Relaxed structures: amorphous Ni59Zr32N9

A learned potential made each cell by melting and quenching, and DFT then relaxed it at 0 K.

A cell of the glass, with its volume free (N8Ni57Zr31), relaxed in r2SCAN:
96
Lattice="11.0181 0 0 0 11.0181 0 0 0 11.0181" pbc="T T T"
Ni 10.105 6.316 0.133
Zr 1.222 8.082 0.248
Zr 6.977 3.52 0.483
Zr 4.964 10.178 0.498
Ni 2.002 2.701 0.56
Zr 2.952 5.359 0.69
Ni 4.288 7.566 0.844
Ni 10.57 10.071 0.783
Zr 10.201 2.061 0.907
Ni 0.329 4.355 1.074
Zr 7.925 0.104 1.296
Ni 4.884 1.79 1.281
Zr 6.741 6.971 1.454
N 7.446 9.006 1.704
N 8.204 2.342 1.915
Zr 1.914 0.299 1.951
Ni 5.277 4.678 2.014
Ni 0.096 6.546 2.136
N 5.862 0.431 2.151
Ni 3.381 9.192 2.309
Ni 2.248 7.158 2.467
Zr 9.137 4.642 2.553
Ni 0.729 8.936 2.737
Zr 9.213 8.367 2.821
N 8.235 6.46 2.911
Ni 10.441 10.974 2.948
Ni 0.689 2.541 2.981
Zr 3.388 3.125 3
Ni 1.513 4.868 3.025
Ni 4.28 0.359 3.401
Zr 6.57 2.112 3.376
Zr 6.166 9.621 3.375
Ni 9.232 2.018 3.565
Zr 4.288 6.693 3.615
N 5.888 7.837 4.424
Ni 8.434 10.783 4.355
Ni 5.363 4.327 4.501
Ni 2.447 1.293 4.582
Zr 2.27 9.53 4.688
Ni 7.963 3.724 4.772
Zr 7.319 6.271 4.775
Zr 0.603 6.63 4.774
Ni 10.429 9.287 4.856
Ni 3.091 5.105 5.02
Ni 1.438 3.557 5.058
Ni 10.204 3.587 5.195
Zr 0.029 1.031 5.307
Ni 7.523 8.774 5.503
Ni 8.566 1.651 5.86
Ni 3.773 10.915 6.091
Zr 6.365 0.357 6.169
Ni 2.655 7.153 6.231
Ni 9.522 7.297 6.211
Zr 3.606 2.822 6.343
Zr 4.966 8.411 6.31
Ni 8.77 5.058 6.565
Ni 4.762 5.761 6.59
Zr 6.492 3.734 6.773
Ni 0.781 9.782 6.793
Ni 0.185 5.137 6.851
N 5.358 1.941 7.114
Zr 9.22 9.711 7.16
Ni 1.059 2.882 7.302
Ni 2.541 4.971 7.387
Ni 2.845 9.072 7.736
Ni 6.707 9.409 7.849
Ni 10.716 0.737 7.906
Zr 9.503 3.068 7.931
Ni 8.102 0.743 8.003
Zr 7.22 6.828 8.031
Zr 0.549 7.513 8.139
Zr 2.227 0.524 8.207
N 9.317 7.77 8.203
Ni 4.698 4.489 8.624
Ni 9.585 5.84 8.706
Ni 4.724 10.079 8.906
Zr 3.79 7.042 9.049
Ni 2.801 3.026 9.059
Ni 7.319 4.242 9.063
Zr 5.532 1.657 9.166
Ni 0.342 9.754 9.263
Zr 0.839 4.758 9.499
Ni 0.372 2.323 9.582
Ni 7.089 10.621 9.848
Ni 8.093 1.977 9.95
Ni 9.531 0.141 9.969
N 1.98 6.506 9.984
Ni 6.12 8.153 10.005
Zr 8.967 8.523 10.205
Ni 2.727 9.759 10.189
Ni 3.385 1.083 10.527
Ni 9.421 4.121 10.461
Ni 5.476 5.699 10.531
Ni 7.888 6.048 10.515
Ni 1.031 0.452 10.661
Ni 4.331 3.45 10.83

A cell of the glass, with its volume free (N10Ni59Zr32), relaxed in r2SCAN:
101
Lattice="11.1351 0 0 0 11.1351 0 0 0 11.1351" pbc="T T T"
N 10.66 6.433 0.009
Ni 2.742 6.259 0.128
N 4.215 9.675 0.174
Ni 10.444 2.493 0.585
Ni 9.989 0.168 0.741
Ni 1.753 1.392 0.662
Zr 8.665 5.326 0.722
Zr 7.81 2.121 0.912
Zr 10.117 8.441 0.932
Ni 8.031 10.095 0.863
Ni 5.813 8.973 1.013
Ni 0.928 10.22 1.312
Ni 7.683 7.539 1.463
Ni 6.15 4.24 1.551
Zr 2.848 8.538 1.579
Zr 4.056 0.194 1.686
Zr 0.704 5.983 1.832
Ni 0.919 3.397 1.856
Zr 3.329 4.103 1.941
N 2.99 6.337 2.02
Zr 5.212 6.606 1.973
Ni 6.502 0.207 2.291
N 7.963 3.924 2.293
Ni 0.107 1.144 2.556
Ni 5.063 2.349 2.646
Ni 8.888 0.828 2.929
Ni 2.488 1.908 2.964
Ni 9.575 6.984 3.131
Ni 0.616 8.27 3.069
Ni 10.195 10.061 3.139
N 3.593 9.923 3.155
Zr 9.842 3.454 3.261
Zr 7.648 9.216 3.3
Ni 5.057 8.863 3.405
Zr 7.539 5.508 3.816
Ni 5.218 4.592 3.879
Zr 1.728 10.504 3.9
Ni 1.577 4.182 3.993
Ni 4.417 0.377 4.193
Zr 2.915 6.43 4.195
Zr 6.998 1.986 4.3
Ni 0.319 6.327 4.557
Ni 0.897 1.971 4.656
Ni 5.633 7.029 4.66
Zr 3.7 2.969 5.095
Ni 8.578 10.806 5.113
Ni 9.649 1.837 5.281
Ni 3.694 9.285 5.307
Ni 6.095 10.213 5.259
Ni 1.471 8.283 5.429
Ni 10.937 11.046 5.376
Ni 9.268 6.093 5.539
Zr 10.069 8.559 5.511
Ni 7.466 8.1 5.614
Ni 8.418 3.814 5.853
Ni 2.809 0.605 5.977
Zr 0.009 4.162 6.019
Ni 4.648 5.448 5.995
Ni 5.325 1.188 6.218
Ni 6.105 3.443 6.514
Ni 7.029 5.738 6.478
Ni 2.422 4.83 6.643
Ni 7.735 1.539 6.796
Ni 0.78 1.518 6.946
Zr 3.083 7.327 7.15
Ni 0.238 6.873 7.298
Zr 1.189 10.036 7.428
Zr 7.608 10.068 7.427
Ni 9.828 0.203 7.493
Ni 8.638 7.367 7.484
Ni 9.856 2.611 7.599
Ni 5.96 7.593 7.61
Zr 4.456 10.212 7.582
Ni 9.505 5.144 7.761
Zr 3.08 2.069 8.097
Ni 1.091 3.586 8.22
Zr 5.063 4.957 8.338
Ni 5.858 1.722 8.405
Ni 10.081 8.989 8.368
N 2.873 8.984 8.671
Ni 7.509 5.777 8.843
N 6.002 9.201 8.783
Zr 7.906 3.26 9.043
Ni 2.529 5.418 9.043
N 4.315 0.688 9.192
Zr 11.093 1.328 9.542
Ni 9.784 6.853 9.477
Zr 1.169 7.652 9.716
Ni 8.96 10.58 9.788
Zr 4.442 7.949 9.917
Zr 10.93 4.55 10.012
Zr 7.634 8.219 9.973
N 6.706 1.84 10.222
Ni 0.118 9.996 10.177
Zr 2.692 10.675 10.165
Zr 6.035 10.874 10.311
Ni 2.167 3.438 10.584
Ni 4.4 4.836 10.741
Zr 4.714 2.418 10.802
N 9.141 3.469 10.787
Ni 6.353 6.093 10.851

A cell of the glass, with its volume free (N8Ni57Zr31), relaxed in r2SCAN:
96
Lattice="10.9952 0 0 0 10.9952 0 0 0 10.9952" pbc="T T T"
Ni 3.971 4.066 0.089
Ni 1.125 9.081 0.069
Ni 2.216 5.584 0.305
Ni 7.104 7.098 0.418
Ni 1.935 0.257 0.755
Ni 8.539 5.422 0.943
Ni 8.335 9.546 0.879
Ni 5.232 0.172 0.986
Ni 2.806 7.731 1.127
Ni 0.407 6.956 1.395
Zr 0.284 1.912 1.57
Zr 6.308 4.237 1.593
Ni 8.948 2.97 1.676
Ni 4.051 5.633 1.94
Zr 6.09 8.877 1.901
Zr 3.696 2.123 2.004
Ni 9.104 0.608 2.187
Ni 6.821 1.641 2.168
Ni 8.896 7.519 2.18
Zr 10.84 9.519 2.233
Zr 1.643 4.877 2.57
Zr 3.212 9.75 2.658
Ni 6.701 6.424 2.832
Zr 9.511 5.027 3.173
Ni 4.57 7.481 3.21
Ni 1.554 0.571 3.275
Ni 7.891 9.923 3.27
Ni 5.318 0.28 3.428
Ni 2.237 7.172 3.382
Ni 7.873 3.117 3.796
Ni 10.841 7.176 3.775
Ni 10.132 2.058 3.865
Ni 5.567 2.702 3.928
Ni 1.41 2.888 4
Zr 4.319 4.894 4.407
Ni 10.111 10.581 4.406
Ni 1.414 9.252 4.46
Ni 7.419 5.23 4.749
Zr 8.43 7.943 4.681
Ni 3.374 1.944 4.758
Zr 7.817 0.894 4.863
Ni 0.553 4.879 4.868
Ni 3.376 10.635 5.058
Ni 5.751 6.938 5.206
Ni 3.525 7.999 5.24
Zr 5.669 9.49 5.326
Zr 0.943 0.799 5.759
Ni 5.342 1.065 5.764
Ni 9.611 5.959 5.778
Zr 1.287 6.969 5.961
Zr 9.842 3.345 6.091
Zr 6.412 3.537 6.338
Ni 10.982 9.496 6.33
Ni 8.757 10.191 6.501
N 4.305 4.207 6.622
Zr 2.102 3.663 6.668
Ni 7.378 6.289 6.838
Ni 3.337 1.056 7.056
Ni 7.223 8.653 7.176
N 0.175 2.025 7.264
N 8.237 2.805 7.35
Zr 4.18 6.213 7.406
Zr 2.769 9.426 7.362
N 2.068 5.702 7.63
N 0.809 8.392 7.604
Ni 0.101 5.281 7.691
Zr 9.627 7.701 7.678
Zr 9.384 1.05 8.149
Zr 5.796 0.111 8.22
Ni 5.236 8.487 8.211
Zr 8.56 4.807 8.562
N 3.588 0.134 8.732
Zr 4.398 3.134 8.651
Ni 7.005 2.439 8.758
Ni 0.321 3.165 8.803
N 3.556 7.932 8.935
Ni 0.101 9.659 8.874
Zr 1.497 0.947 9.115
Ni 7.047 7.115 9.054
Ni 8.427 9.711 9.121
Ni 2.303 4.575 9.19
N 10.287 6.25 9.223
Zr 1.531 7.135 9.24
Ni 6.142 4.768 9.7
Ni 6.38 9.231 10.303
Zr 3.746 9.65 10.347
Ni 3.756 1.309 10.394
Ni 9.947 2.169 10.459
Zr 4.675 6.687 10.538
Ni 7.988 3.51 10.64
Zr 9.564 7.758 10.655
Ni 5.76 2.43 10.825
Zr 10.757 4.74 10.792
Ni 10.309 10.755 10.797
Zr 7.699 0.793 10.908
Ni 1.887 2.918 10.862

A cell of the glass, with its volume free (N10Ni60Zr32), relaxed in r2SCAN:
102
Lattice="11.1674 0 0 0 11.1674 0 0 0 11.1674" pbc="T T T"
Zr 3.802 0.439 0.106
Ni 8.678 2.498 0.281
Ni 4.953 6.59 0.333
Ni 6.417 1.521 0.443
Ni 4.559 8.981 0.424
Ni 11.155 2.268 0.649
Ni 2.848 5.377 0.592
N 8.373 9.68 0.74
N 0.257 10.19 0.697
Ni 0.701 6.627 0.916
Zr 9.207 5.858 1.114
Ni 7.15 3.917 1.211
Zr 9.729 0.172 1.537
Ni 1.565 0.327 1.519
Ni 0.621 4.422 1.526
Zr 2.482 2.796 1.583
Ni 6.865 6.304 1.785
Ni 2.94 7.419 1.761
N 10.438 7.582 1.841
Zr 6.461 10.637 1.797
Ni 4.822 5.037 2.174
Ni 3.416 9.888 2.23
Zr 0.966 9.035 2.289
Ni 5.429 2.695 2.373
Ni 7.652 1.819 2.55
Ni 4.116 0.869 2.739
Zr 8.568 8.418 2.684
Zr 9.862 3.293 2.75
Zr 5.176 7.912 2.754
Ni 2.393 5.316 2.905
Ni 0.187 1.369 3.144
Zr 0.085 6.328 3.574
N 9.385 5.164 3.652
Ni 1.192 3.379 3.83
Zr 7.205 4.433 3.798
Ni 8.375 10.996 3.831
Ni 2.836 8.326 4.047
Zr 2.211 0.27 4.257
Zr 3.945 3.605 4.302
Ni 6.783 9.324 4.363
Ni 4.478 10.047 4.407
Ni 3.898 6.161 4.53
Ni 6.447 6.752 4.505
Zr 6.034 1.056 4.625
Ni 0.612 8.78 4.719
Ni 10.617 10.892 4.653
Ni 8.732 1.98 4.808
Ni 8.755 6.56 4.86
Ni 9.272 8.897 5.033
Ni 11.082 2.047 5.402
Ni 1.527 4.913 5.464
Zr 10.056 4.435 5.79
Ni 2.018 7.145 5.831
Ni 2.374 2.48 5.899
Ni 5.675 5.02 5.933
Ni 10.819 7.05 6.133
Zr 4.787 7.912 6.143
Ni 2.424 9.523 6.176
Ni 3.843 0.501 6.3
Ni 7.393 8.044 6.307
Ni 5.879 10.232 6.366
Ni 4.857 2.665 6.529
Ni 10.826 9.439 6.644
Zr 8.471 10.899 6.739
Zr 7.41 2.904 6.877
Ni 7.871 5.463 6.938
Zr 0.862 0.433 7.062
Zr 3.369 5.018 7.165
Ni 0.918 3.504 7.403
Ni 0.957 5.957 7.825
Ni 2.86 7.637 7.903
Ni 6.014 0.701 8.035
Ni 6.151 6.668 8.107
Zr 9.083 7.611 8.113
N 8.029 1.35 8.233
Ni 5.663 4.267 8.287
Ni 9.986 4.775 8.28
Ni 6.791 9.224 8.345
Zr 3.893 10.07 8.305
Ni 0.549 8.284 8.5
Zr 3.225 1.994 8.574
N 1.012 2.062 8.683
Ni 10.19 10.127 8.684
Zr 9.939 2.269 8.837
Ni 4.068 5.807 9.424
Ni 4.848 8.052 9.423
N 2.716 0.052 9.502
Ni 6.928 2.496 9.526
Zr 7.817 4.992 9.616
Ni 10.825 6.368 9.831
Zr 1.456 4.111 9.924
Zr 8.173 11.152 9.992
Zr 0.688 0.206 10.166
Ni 5.77 10.44 10.184
N 8.866 6.921 10.296
Zr 2.348 7.516 10.355
N 9.883 1.182 10.749
N 3.251 2.582 10.691
Ni 10.228 4.202 10.799
Zr 4.943 3.805 10.862
Zr 7.074 8.09 10.885
Zr 10.188 8.641 11.005

A cell of the glass, with its volume free (N8Ni58Zr32), relaxed in r2SCAN:
98
Lattice="11.0786 0 0 0 11.0786 0 0 0 11.0786" pbc="T T T"
Ni 2.514 6.315 0.253
Zr 3.659 8.678 0.335
Zr 2.994 2.576 0.418
Ni 3.96 0.116 0.608
Ni 1.004 4.499 0.733
Ni 5.225 3.837 0.848
N 8.838 8.663 0.817
Zr 7.161 10.006 0.808
N 7.355 1.266 0.891
N 5.906 8.147 0.943
Ni 9.974 10.239 0.946
Ni 5.074 6.35 1.079
Zr 7.721 3.452 1.166
Zr 10.971 7.79 1.244
Ni 10.181 3.064 1.375
Zr 7.785 6.917 1.46
Ni 0.288 0.987 1.643
Ni 1.44 9.889 1.62
Ni 3.255 4.914 1.969
Ni 10.045 5.322 2.106
Ni 2.857 1.214 2.442
Ni 2.806 7.631 2.402
Zr 5.579 1.229 2.499
Ni 1.214 6.013 2.491
Zr 8.608 0.984 2.802
Ni 3.493 10.034 2.754
N 6.952 10.403 2.907
Zr 1.061 3.321 3.099
Zr 5.396 8.558 3.116
Ni 10.637 10.287 3.154
N 7.241 2.778 3.31
Zr 5.716 4.534 3.301
Ni 3.542 3.142 3.65
Ni 9.343 6.705 3.874
Ni 7.031 6.77 3.874
Zr 8.934 4.045 4.115
Ni 10.684 1.53 4.187
Zr 8.355 9.2 4.244
Zr 1.797 0.126 4.321
Zr 0.291 8.153 4.331
Ni 0.218 5.442 4.575
Zr 2.842 5.746 4.612
Ni 2.74 8.469 4.557
Ni 6.364 10.834 4.692
Ni 4.357 1.375 5.003
Ni 5.129 6.433 5.21
Ni 4.165 10.133 5.237
Zr 6.853 2.16 5.474
Ni 10.343 10.585 5.462
Ni 4.817 3.963 5.637
Ni 10.907 3.365 5.673
Ni 7.038 5.061 5.691
Ni 6.156 8.614 5.763
Ni 8.024 7.129 5.952
Ni 9.313 1.56 6.107
Zr 2.585 2.897 6.259
Ni 1.302 7.285 6.359
Ni 0.642 1.205 6.522
Ni 8.125 10.551 6.599
Ni 9.876 8.572 6.677
Zr 9.98 5.892 6.849
Ni 1.313 4.98 6.862
Zr 3.782 8.021 6.883
Ni 3.046 0.4 6.996
Ni 8.483 3.722 6.966
Zr 1.154 9.831 7.083
Ni 4.992 1.972 7.3
Ni 3.742 5.399 7.349
Ni 5.959 6.721 7.368
Zr 5.641 10.643 7.387
Ni 7.625 8.461 7.787
Ni 9.963 0.021 8.121
Ni 7.851 1.59 8.056
Zr 6.09 4.224 8.104
Zr 10.584 2.891 8.173
N 0.153 5.173 8.519
Ni 7.944 6.035 8.549
Ni 1.82 1.848 8.616
Ni 3.338 9.469 8.9
N 0.178 9.609 8.936
Zr 1.062 7.451 9.033
Ni 3.955 3.009 9.063
Ni 7.607 10.57 9.127
Ni 3.694 0.673 9.34
Zr 2.079 4.568 9.304
Ni 3.653 7.026 9.275
Ni 8.205 3.546 9.49
Zr 9.394 8.841 9.703
Zr 6.096 7.658 9.752
Ni 5.386 10.198 9.924
Ni 4.514 5.076 10.121
Zr 5.985 1.634 10.27
Zr 10.001 5.228 10.301
Zr 1.145 10.912 10.285
N 10.581 7.236 10.363
Zr 9.166 1.179 10.623
Ni 0.461 2.489 10.607
Ni 6.879 5.248 10.662

A cell of the glass, with its volume free (N10Ni60Zr32), relaxed in r2SCAN:
102
Lattice="11.1691 0 0 0 11.1691 0 0 0 11.1691" pbc="T T T"
Ni 5.285 10.516 0.023
Zr 9.95 6.958 0.081
Ni 5.382 1.756 0.274
Ni 1.269 2.295 0.326
Ni 9.695 1.832 0.353
Ni 1.603 4.669 0.539
Ni 3.529 3.13 0.564
Ni 0.997 8.366 0.677
Zr 7.441 8.943 0.694
Ni 1.267 10.924 0.712
Ni 5.251 7.686 0.884
Ni 7.222 6.044 0.99
Zr 7.387 3.074 1.067
Zr 3.359 9.445 1.343
Ni 10.76 3.828 1.399
Ni 2.886 6.678 1.53
Ni 3.362 0.919 1.635
N 8.583 7.319 1.656
Ni 8.861 0.213 1.926
Ni 0.448 6.099 2.052
Zr 6.073 0.34 2.45
Zr 0.386 1.322 2.523
Zr 10.326 8.722 2.492
Ni 4.871 2.705 2.669
Ni 9.166 2.581 2.841
Zr 2.499 3.95 2.804
Zr 9.138 5.499 2.819
Zr 5.332 5.827 2.897
Ni 5.627 9.079 2.882
Ni 7.376 7.511 3.122
Ni 1.421 10.049 3.069
N 3.207 5.878 3.334
Ni 8.077 9.825 3.479
Ni 0.061 3.647 3.668
N 10.745 6.975 3.727
Ni 3.119 1.356 3.917
Ni 10.226 10.875 3.876
Zr 1.849 7.551 3.954
Ni 7.984 1.029 4.16
Zr 6.655 3.35 4.475
Zr 3.749 10.053 4.557
Ni 9.165 3.828 4.905
Ni 5.516 1.089 4.955
N 5.736 5.419 4.972
Ni 7.666 5.809 5.02
Ni 1.34 0.218 5.131
Ni 10.366 1.848 5.132
Zr 9.098 7.932 5.147
N 3.663 8.036 5.095
Ni 6.481 10.137 5.059
Ni 4.102 3.03 5.159
Zr 11.127 5.468 5.293
Ni 0.168 9.409 5.376
Zr 3.552 5.571 5.523
Zr 5.796 7.751 5.514
Zr 1.515 2.669 5.719
N 1.715 6.443 6.064
Zr 9.065 10.963 6.096
Ni 8.209 2.28 6.41
Ni 0.635 7.702 6.917
Ni 6.764 0.356 7.038
Zr 3.781 0.883 6.987
Ni 8.461 4.605 7.046
Ni 5.769 2.455 7.068
Ni 10.578 3.608 7.085
Ni 5.144 9.869 7.124
Zr 5.998 4.915 7.183
N 4.67 6.706 7.21
Ni 7.432 9.213 7.208
Ni 7.839 6.934 7.323
Zr 3.088 8.111 7.293
Ni 9.836 8.884 7.412
Ni 3.508 3.482 7.459
Ni 1.516 5.04 7.558
Ni 10.349 1.409 7.687
Zr 0.812 10.61 7.678
Zr 10.084 6.313 8.062
Ni 1.536 2.217 8.193
Ni 3.782 5.697 8.617
Ni 8.98 10.715 8.738
Zr 7.884 1.89 8.938
Zr 5.826 7.625 9.028
Ni 5.426 0.919 9.168
Ni 4.132 9.935 9.169
N 5.713 5.29 9.303
Ni 0.025 8.424 9.346
Ni 6.676 10.126 9.258
Ni 5.283 3.312 9.374
Ni 8.481 8.359 9.391
Ni 2.513 3.852 9.631
Ni 0.256 0.866 9.796
Zr 10.783 3.526 9.786
Zr 7.817 5.042 9.841
N 10.011 5.449 9.895
Ni 1.908 9.668 9.896
Zr 1.621 6.382 9.979
Zr 2.999 0.991 10.132
Ni 3.512 7.887 10.372
N 8.631 3.162 10.459
Zr 10.126 10.322 10.925
Ni 7.504 0.364 11.115
Zr 4.611 5.3 11.087
